Relaxed structures: β-Al0.75In0.5Ga0.75O3/β-Al1.25In0.25Ga0.5O3 on β-Al0.75In0.5Ga0.75O3(010)

Each layer is strained to the substrate's lattice, and an alloy is one ordered cell. In a superlattice, the layers' middles were held while the interfaces relaxed.

Bulk beta-Al1.25In0.25Ga0.5O3, strained in its (010) plane (Al1.25In0.25Ga0.5O3), relaxed in r2SCAN:
{"group": "Pm", "cell": {"a": 5.843, "b": 2.967, "c": 12.45, "beta": 102.93}, "sites": [["Al", "1a", 0.1971, 0, 0.9062], ["Al", "1a", 0.3324, 0, 0.6688], ["Al", "1a", 0.7829, 0, 0.0801], ["Al", "1b", 0.2942, 0.5, 0.142], ["Al", "1b", 0.6822, 0.5, 0.846], ["Ga", "1b", 0.217, 0.5, 0.4202], ["Ga", "1b", 0.8142, 0.5, 0.6072], ["In", "1a", 0.6768, 0, 0.3394], ["O", "1a", 0.0922, 0, 0.1415], ["O", "1a", 0.2785, 0, 0.5103], ["O", "1a", 0.4335, 0, 0.83], ["O", "1a", 0.5449, 0, 0.1549], ["O", "1a", 0.7595, 0, 0.5186], ["O", "1a", 0.888, 0, 0.8431], ["O", "1b", 0.1318, 0.5, 0.6708], ["O", "1b", 0.2453, 0.5, 0.9857], ["O", "1b", 0.4018, 0.5, 0.3142], ["O", "1b", 0.5717, 0.5, 0.6858], ["O", "1b", 0.7347, 0.5, 0.0004], ["O", "1b", 0.9215, 0.5, 0.335]]}

A superlattice of the two layers (29 Al, 17 Ga, 10 In and 84 O atoms), relaxed in r2SCAN:
140
Lattice="5.843 0 0 -2.7852 12.1345 0 0 0 21.1984" pbc="T T T"
Al 4.367 0.99 0.047
O 0.152 1.751 0.039
O 2.769 1.89 0.021
In 3.017 4.086 0.037
O 2.966 6.249 0.014
O 0.222 10.1 0.021
O 2.844 10.302 0.039
Al -1.359 11.034 0.027
O 0.202 6.161 0.075
O -1.184 8.157 1.351
O 1.493 8.369 1.414
Ga 0.084 5.009 1.529
Ga 3.041 7.315 1.502
Al 1.682 10.333 1.549
O -1.293 12.039 1.487
O 4.327 0.062 1.565
Al 1.322 1.763 1.555
O 1.486 3.767 1.553
O 4.408 4.034 1.569
In 0.065 8.069 3.039
Al 4.37 1.004 3.089
O 0.165 1.75 3.084
O 2.771 1.887 3.06
In 2.988 4.086 3.081
O 0.199 5.933 3.124
O 2.972 6.286 3.051
O 0.334 10.229 3.09
O 2.842 10.292 3.082
Ga -1.337 11.11 3.076
O 4.353 0.104 4.634
Al 1.307 1.777 4.634
O 1.489 3.723 4.634
O 4.36 3.972 4.634
Ga 0.055 4.895 4.634
Ga 3.013 7.237 4.634
O -1.295 8.179 4.634
O 1.568 8.394 4.634
Al 1.713 10.384 4.634
O -1.29 12.094 4.634
Al 4.374 1.011 6.179
O 0.157 1.781 6.179
O 2.77 1.881 6.179
In 2.985 4.045 6.179
O 0.161 5.903 6.179
O 2.923 6.223 6.179
In 0.087 8.065 6.179
O 0.34 10.239 6.179
O 2.839 10.331 6.179
Ga -1.328 11.105 6.179
O 4.349 0.091 7.715
Al 1.306 1.774 7.721
O 1.49 3.718 7.721
O 4.358 3.964 7.722
Ga 0.052 4.89 7.712
Ga 3.012 7.26 7.717
O -1.291 8.198 7.738
O 1.551 8.392 7.735
Al 1.702 10.362 7.714
O -1.291 12.088 7.73
Al 4.363 1.001 9.249
O 0.198 5.929 9.219
O 0.156 1.751 9.258
O 2.764 1.884 9.281
In 2.982 4.087 9.262
O 2.972 6.286 9.284
In 0.063 8.058 9.317
O 0.331 10.22 9.261
O 2.836 10.274 9.262
Ga -1.343 11.089 9.27
O 4.324 0.057 10.767
Al 1.319 1.757 10.776
O 1.481 3.763 10.782
O 4.408 4.021 10.765
Ga 0.08 4.999 10.806
Ga 3.037 7.313 10.829
Al 1.673 10.33 10.784
O -1.299 12.034 10.847
O 1.488 8.36 10.928
O -1.196 8.163 10.989
O 0.195 6.161 12.249
Al 4.364 0.989 12.277
O 0.149 1.75 12.286
O 2.764 1.885 12.304
In 3.013 4.079 12.289
O 2.963 6.24 12.309
Al 0.083 8.136 12.35
O 0.222 10.098 12.302
O 2.841 10.291 12.287
Al -1.363 11.025 12.297
O 4.296 0.021 13.769
Al 1.324 1.729 13.776
O 1.474 3.814 13.776
O 4.454 4.073 13.776
Ga 0.102 5.103 13.771
Ga 3.065 7.349 13.773
O -1.099 8.123 13.804
O 1.433 8.321 13.782
Al 1.633 10.289 13.769
O -1.311 11.973 13.789
Al 4.351 0.972 15.264
O 0.144 1.717 15.264
O 2.752 1.879 15.264
In 3.009 4.118 15.264
O 0.206 6.192 15.264
O 2.993 6.293 15.264
Al 0.079 8.116 15.264
O 0.221 10.071 15.264
O 2.84 10.23 15.264
Al -1.372 10.996 15.264
O 4.292 0.005 16.747
Al 1.323 1.723 16.747
O 1.473 3.812 16.747
O 4.451 4.065 16.747
Ga 0.098 5.099 16.747
Ga 3.066 7.368 16.747
O -1.098 8.14 16.747
O 1.431 8.321 16.747
Al 1.629 10.266 16.747
O -1.312 11.961 16.747
Al 4.355 0.972 18.243
O 0.148 1.72 18.241
O 2.758 1.885 18.237
In 3.015 4.115 18.244
O 0.213 6.187 18.244
O 2.992 6.294 18.236
Al 0.08 8.118 18.226
O 0.219 10.074 18.243
O 2.837 10.245 18.249
Al -1.372 11.009 18.243
O 4.298 0.028 19.746
Al 1.324 1.736 19.738
O 1.48 3.814 19.739
O 4.453 4.084 19.741
Ga 0.107 5.109 19.744
Ga 3.069 7.346 19.735
O -1.091 8.116 19.706
O 1.44 8.326 19.733
Al 1.636 10.291 19.745
O -1.307 11.98 19.727
Al 0.085 8.138 21.171
